Relaxed surfaces of Bi2MoO6 (Pca21)

Miller indices refer to the conventional cell with roughly a = 5.5 Å, b = 16.2 Å, c = 5.5 Å. A slab's termination, or an adsorbate's site, needn't be the most stable one. Unless it was free, the lattice is the bulk crystal's, which may come from another functional.

A (140) slab (32 Bi, 16 Mo and 96 O atoms), relaxed in r2SCAN+U:
144
Lattice="5.5463 0 0 0 27.5133 0 0 0 30.062" pbc="T T F"
O 2.908 19.615 7.164
O 4.27 21.89 8.192
Mo 3.013 20.65 8.495
O 1.641 21.86 8.688
O 2.156 4.384 8.782
O 4.872 17.481 8.874
Bi 2.674 24.129 8.983
Bi 5.496 10.503 9.064
O 4.206 12.214 9.284
O 1.366 26.066 9.291
O 1.291 12.14 9.4
O 4.019 25.902 9.423
O 1.298 19.337 9.658
Bi 2.855 0.124 9.754
Bi 0.161 13.945 9.879
O 3.827 20.008 10.013
O 4.31 5.535 10.106
Mo 3.049 4.309 10.225
Mo 0.323 17.944 10.162
Bi 0.011 21.786 10.309
O 3.873 2.708 10.465
O 4.01 9.818 10.499
O 1.439 16.566 10.542
O 3.986 23.464 10.615
O 1.282 23.741 10.623
Bi 2.685 8.102 10.735
O 1.23 9.789 10.737
O 1.158 2.499 10.754
O 4.872 0.434 10.939
O 2.145 14.102 10.866
Bi 0.06 25.644 10.914
Bi 2.881 11.937 10.957
O 4.225 15.958 11.038
O 2.123 4.959 11.686
O 5 13.017 11.682
O 2.163 26.987 11.69
Mo 5.438 1.981 11.785
O 5.131 18.492 11.771
Mo 2.794 15.611 11.928
Bi 3.058 19.507 12.254
O 1.399 21.491 12.32
Bi 0.023 5.757 12.443
O 3.953 7.882 12.432
O 1.269 7.777 12.467
O 4.145 21.431 12.494
Bi 2.832 23.162 12.538
O 4.944 3.542 12.709
Bi 0.088 9.561 12.773
O 2.488 17.081 12.917
O 0.808 14.982 13.01
O 3.657 1.244 13.168
O 0.856 1.282 13.168
O 3.534 14.581 13.221
Mo 5.434 13.587 13.533
Mo 2.575 27.413 13.488
O 1.128 12.353 13.781
O 3.642 26.08 13.845
O 2.073 9.93 13.907
O 5.013 23.757 13.92
O 0.874 26.079 13.858
Bi 2.793 3.812 13.977
O 3.941 11.952 13.998
Bi 0.143 17.561 14.036
O 4.014 5.649 14.204
O 1.397 19.345 14.209
O 4.215 19.292 14.201
Bi 0.178 21.203 14.16
O 1.247 5.506 14.292
Bi 2.86 7.568 14.356
O 4.941 8.5 14.787
O 2.315 22.337 14.824
Mo 5.459 25.116 15.004
Mo 2.686 11.3 15.058
O 5.088 14.079 15.238
O 2.168 0.403 15.275
Bi 0.087 1.335 15.706
O 4.02 3.397 15.77
O 1.24 3.254 15.858
Bi 2.951 15.213 15.902
O 1.442 17.124 15.861
O 4.17 17.071 15.853
Bi 2.916 18.855 16.026
Bi 0.02 5.09 16.085
O 2.24 12.659 16.142
O 1.168 24.464 16.064
O 0.869 10.336 16.217
O 3.647 10.337 16.204
O 4.846 26.486 16.155
O 3.901 24.063 16.281
Mo 2.661 22.829 16.529
Mo 5.348 9.003 16.574
O 0.761 21.835 16.841
O 3.629 7.621 16.893
O 0.884 7.659 16.894
O 5.261 19.335 17.145
O 3.582 21.434 17.052
Bi 2.862 26.855 17.289
O 2.171 5.36 17.353
Bi 0.059 13.254 17.524
O 1.179 1.021 17.63
O 4.042 1.125 17.595
Bi 2.797 3.146 17.619
O 1.371 14.985 17.568
O 4.172 14.925 17.742
Bi 0.285 16.909 17.808
Mo 0.021 20.805 18.134
Mo 2.665 6.922 18.277
O 2.358 17.924 18.291
O 4.897 3.943 18.376
O 4.936 9.429 18.372
O 2.227 23.399 18.38
O 1.452 20.458 19.024
O 2.099 8.469 19.123
Bi 2.833 10.772 19.148
Bi 0.108 24.479 19.105
O 4.919 22.314 19.196
Bi 5.459 0.801 19.327
O 3.931 6.404 19.308
O 4.003 26.627 19.325
O 4.055 12.675 19.439
O 1.213 12.952 19.447
O 4.212 19.85 19.52
O 1.1 6.195 19.597
O 1.237 26.598 19.563
Mo 0.276 4.594 19.837
Bi 2.784 14.63 19.753
Mo 3.096 18.472 19.9
O 1.537 3.368 19.956
O 1.054 16.408 20.049
Bi 2.934 22.471 20.183
Bi 0.082 8.779 20.308
O 4.071 17.079 20.404
O 1.246 10.514 20.639
O 4.064 24.276 20.662
O 4.139 10.35 20.771
O 1.433 24.202 20.778
Bi 2.723 25.913 20.998
Bi 5.447 12.287 21.079
O 2.099 18.935 21.188
O 4.929 4.519 21.28
O 4.414 14.556 21.374
Mo 0.24 15.766 21.567
O 1.496 14.526 21.87
O 0.135 16.801 22.898

A (110) slab (16 Bi, 8 Mo and 48 O atoms), relaxed in r2SCAN+U with the first 26 atoms held:
72
Lattice="5.5463 0 0 0 17.2543 0 0 0 24.7565" pbc="T T F"
O 5.086 11.606 10.941
O 4.036 0.473 10.994
Mo 5.525 4.763 11.029
O 1.343 9.095 10.99
Mo 5.525 13.404 11.033
O 1.263 0.422 11.145
O 4.116 9.042 11.145
O 4.995 15.168 11.248
Bi 2.864 16.102 11.852
O 1.275 4.064 11.995
O 5.086 6.247 12.047
Bi 2.933 7.387 12.107
O 1.275 13.372 12.225
O 4.049 3.883 12.531
Bi 0.16 9.867 12.65
O 2.313 11.008 12.709
O 4.049 13.19 12.761
Bi 0.091 1.152 12.904
O 2.222 2.086 13.508
O 1.343 8.212 13.612
O 4.036 16.833 13.612
Mo 2.752 3.851 13.723
Mo 2.752 12.491 13.728
O 2.313 5.648 13.815
O 4.116 8.16 13.767
O 1.263 16.781 13.763
O 2.169 13.273 7.221
O 4.317 5.341 7.569
O 4.437 14.869 7.614
Bi 5.514 2.936 7.816
Bi 0.289 11.91 7.793
O 1.995 3.982 8.139
O 2.272 7.161 8.183
O 4.096 1.313 8.42
O 1.502 10.341 8.427
Mo 3.01 14.313 8.41
O 1.224 1.348 8.527
Mo 2.884 5.555 8.532
O 4.448 10.39 8.663
Bi 0.213 8.704 9.192
O 2.27 15.764 9.157
O 0.853 13.337 9.444
Bi 5.509 17.024 9.362
O 3.678 13.3 9.749
O 0.875 5.639 9.841
Bi 2.778 2.027 9.938
O 5.06 3.293 9.904
O 3.566 5.476 10.194
Bi 3.013 10.786 10.296
Bi 0.24 6.468 14.46
O 0.793 11.778 14.563
Bi 0.005 15.227 14.819
O 3.648 11.616 14.915
O 2.287 13.961 14.853
O 0.905 3.955 15.008
O 3.626 3.918 15.312
Bi 2.736 0.231 15.394
O 5.043 1.491 15.6
Bi 2.986 8.55 15.565
O 1.675 6.864 16.094
Mo 0.111 11.699 16.224
O 3.997 15.906 16.229
Mo 0.237 2.941 16.347
O 4.275 6.913 16.329
O 1.323 15.941 16.337
O 5.045 10.094 16.573
O 4.769 13.272 16.617
Bi 2.741 14.319 16.941
Bi 3.063 5.345 16.963
O 1.664 2.385 17.143
O 1.544 11.913 17.188
O 4.943 3.982 17.535

A (131) slab (32 Bi, 16 Mo and 96 O atoms), relaxed in r2SCAN+U with the first 55 atoms held:
144
Lattice="7.8345 0 0 3.8898 20.1295 0 0 0 27.2636" pbc="T T F"
O 3.797 14.625 11.266
O 9.488 19.097 11.447
O 7.533 8.672 11.927
O 3.625 9.595 11.852
Bi 4.054 5.613 11.956
Mo 5.81 9.021 12.044
Mo 1.948 9.054 11.999
Bi 6.056 15.655 11.99
Mo 7.811 19.13 12.007
Bi 2.1 2.423 12.075
Bi 7.789 5.506 12.104
Bi 4.102 12.463 12.107
Mo 3.838 19.097 12.052
Bi 5.835 2.317 12.223
Bi 9.775 15.539 12.151
Bi 7.821 12.347 12.269
O 5.561 19.32 12.346
O 3.801 0.782 12.511
O 5.845 10.811 12.522
O 3.872 3.517 12.718
O 7.677 3.445 12.805
O 5.875 13.549 12.762
O 9.677 13.477 12.853
O 7.151 0.45 12.972
O 9.126 10.439 13.039
O 2.061 7.762 13.192
O 11.241 17.831 13.208
O 5.379 8.329 13.613
O 7.924 18.41 13.611
O 5.755 5.722 13.651
O 7.799 15.788 13.688
O 1.271 5.39 14.112
O 3.246 15.416 14.206
O 1.918 2.368 14.304
O 3.921 12.401 14.35
O 5.723 2.308 14.4
O 7.723 12.338 14.446
O 5.58 16.81 14.628
O 7.552 7.308 15.032
Bi 7.981 3.326 15.136
O 3.625 6.385 15.107
Mo 1.902 6.734 15.224
Mo 5.875 6.767 15.179
Bi 9.983 13.368 15.17
Mo 3.902 16.843 15.188
Mo 7.764 16.811 15.232
Bi 6.027 0.136 15.255
Bi 3.881 3.219 15.285
Bi 8.029 10.176 15.288
Bi 5.867 13.252 15.332
Bi 1.927 0.03 15.404
Bi 3.913 10.06 15.449
O 9.487 17.033 15.527
O 1.937 8.524 15.702
O 3.783 18.624 15.691
O 4.148 1.253 7.378
O 5.616 11.184 7.36
O 9.154 10.043 7.813
O 11.04 20.055 7.939
O 2.022 6.804 8.01
O 3.977 16.855 8.052
O 5.8 6.844 8.162
O 7.824 16.896 8.23
O 1.757 1.017 8.452
Bi 8.2 7.853 8.716
O 9.891 13.014 8.739
O 7.714 2.984 8.756
Bi 10.192 17.915 8.796
Mo 7.919 1.179 8.921
Bi 5.938 4.814 8.91
Bi 1.907 4.7 8.972
Bi 4.089 7.778 8.963
Mo 9.763 11.212 8.983
Mo 5.893 11.322 9.033
Bi 3.899 14.733 9.027
Bi 7.96 14.855 8.956
Bi 6.085 17.819 9
Mo 3.981 1.273 9.068
O 3.626 10.773 9.075
O 7.578 11.872 9.135
O 7.824 5.767 9.542
O 5.659 1.44 9.626
O 9.836 15.785 9.641
O 3.819 5.686 9.667
O 5.852 15.718 9.706
O 3.308 2.79 9.831
O 5.179 12.768 9.899
O 5.933 9.735 9.952
O 7.383 19.851 9.951
O 1.767 8.026 10.459
O 3.846 18.105 10.491
O 0.174 0.668 10.637
O 9.283 10.683 10.64
O 5.1 7.595 11.031
O 5.86 4.667 11.104
O 7.115 17.641 11.098
O 1.761 4.591 11.187
O 7.856 14.687 11.152
O 3.765 1.108 16.016
O 7.834 1.197 16.006
O 5.761 11.135 16.062
O 9.816 11.226 16.07
O 5.99 5.49 16.343
O 5.16 8.109 16.336
O 7.067 18.243 16.289
O 7.351 15.55 16.356
O 1.907 3.467 16.785
O 1.435 6.116 16.827
O 3.942 13.518 16.83
O 3.955 16.213 16.831
O 5.159 3.047 17.235
O 7.142 13.067 17.299
O 5.88 0.16 17.469
O 7.848 10.16 17.525
O 1.889 0.078 17.6
O 3.875 10.105 17.639
O 9.527 14.341 17.836
Bi 3.981 0.947 18.247
O 7.572 4.018 18.152
O 3.647 4.925 18.301
Bi 5.958 10.968 18.286
Bi 10.09 17.566 18.335
Bi 7.796 0.76 18.369
Mo 1.947 4.365 18.435
Bi 8.133 7.478 18.442
Bi 4.426 7.685 18.429
Bi 9.771 10.787 18.408
Mo 7.827 14.375 18.42
Bi 6.381 17.77 18.394
Mo 5.827 4.273 18.454
Mo 3.897 14.422 18.475
O 5.637 14.792 18.608
O 5.911 6.124 18.897
O 7.867 16.246 18.858
O 1.883 8.758 19.042
O 3.762 18.875 19.029
O 7.94 19.004 18.99
O 5.97 8.921 19.07
O 3.195 15.921 19.342
O 1.262 5.813 19.401
O 2.041 3.033 19.507
O 3.677 13.091 19.533
O 5.543 3.417 19.892
O 7.888 13.516 19.879

A (111) slab (24 Bi, 12 Mo and 72 O atoms), relaxed in r2SCAN+U with the first 36 atoms held:
108
Lattice="7.8345 0 0 3.9081 16.8059 0 0 0 25.1963" pbc="T T F"
Bi 8.047 6.717 11.139
Bi 6.027 15.13 11.099
O 5.774 1.974 11.309
Bi 3.931 6.67 11.332
O 1.986 7.969 11.334
O 3.909 10.392 11.344
Bi 9.762 15.088 11.277
O 7.799 16.387 11.28
O 5.787 7.938 11.445
O 11.603 16.353 11.389
O 9.524 11.694 11.826
O 1.289 1.842 11.862
O 7.57 3.965 11.988
O 7.191 10.244 11.963
O 1.955 5.344 12.148
O 7.728 13.776 12.124
Mo 5.893 3.52 12.329
Mo 7.847 11.936 12.332
O 3.643 3.139 12.407
Mo 1.921 3.507 12.383
Mo 3.875 11.923 12.386
O 5.597 12.241 12.574
O 3.243 13.644 12.677
O 5.237 5.196 12.768
O 7.866 7.508 13.238
O 5.845 15.923 13.183
O 9.649 15.904 13.295
O 3.833 7.486 13.351
Bi 0.164 0.319 13.591
Bi 6.093 8.713 13.631
Bi 3.9 0.276 13.769
Bi 9.812 8.667 13.825
O 6.006 2.776 13.922
O 3.443 11.188 13.935
O 1.489 3.46 14.097
O 7.96 11.877 14.089
O 7.879 12.349 6.916
O 1.919 3.749 7.09
Bi 5.733 16.062 7.421
Bi 4.019 7.575 7.479
Bi 7.767 7.649 7.472
Bi 9.824 15.925 7.46
O 3.816 14.261 7.633
O 3.863 0.114 7.712
O 7.753 0.321 7.683
O 6.008 5.921 7.712
O 9.824 8.579 7.734
O 5.869 8.744 7.715
O 4.925 3.042 7.998
O 2.794 11.541 8.242
O 5.538 11.879 8.193
Mo 7.65 12.977 8.476
Mo 5.894 4.344 8.625
Mo 1.955 4.57 8.576
O 3.501 5.536 8.55
Mo 4.035 12.716 8.561
O 7.528 3.697 8.678
O 9.062 14.085 8.727
O 6.367 14.308 8.67
O 8.706 6.04 8.763
O 9.763 16.754 9.421
O 1.851 0.016 9.463
O 3.95 8.343 9.456
O 7.774 8.407 9.511
Bi 3.958 1.149 9.652
Bi 9.883 9.569 9.7
O 7.69 11.823 9.841
Bi 7.766 1.191 9.865
Bi 5.871 9.592 9.891
O 2.125 3.517 10.009
O 5.469 4.582 10.345
O 4.009 13.012 10.324
Bi 4.205 5.758 14.928
Bi 9.942 14.184 14.9
O 1.932 1.029 15.119
O 5.944 7.055 15.139
Bi 5.882 14.024 15.22
O 7.748 15.37 15.24
O 3.827 15.562 15.179
Bi 7.967 5.507 15.312
O 1.991 6.94 15.312
O 7.67 9.327 15.474
O 4.986 0.848 15.805
O 3.211 9.255 15.804
O 5.566 10.777 15.82
O 3.713 3.109 15.866
O 3.855 12.906 16.014
O 6.012 4.353 16.064
O 7.489 1.865 16.195
Mo 2.045 2.547 16.197
Mo 5.809 2.551 16.318
Mo 3.854 11.073 16.256
O 9.53 11.344 16.265
Mo 7.78 11.058 16.35
O 7.169 12.775 16.49
O 1.217 4.121 16.614
Bi 6.226 8 17.049
O 5.741 15.207 17.021
O 9.86 15.173 17.043
O 7.818 6.681 17.134
O 4.188 6.794 17.06
Bi 2.386 7.84 17.203
Bi 7.976 16.234 17.186
Bi 3.927 16.33 17.166
O 2.188 1.692 17.691
O 7.536 10.403 17.915
O 3.861 10.804 17.931
O 5.485 2.36 17.97
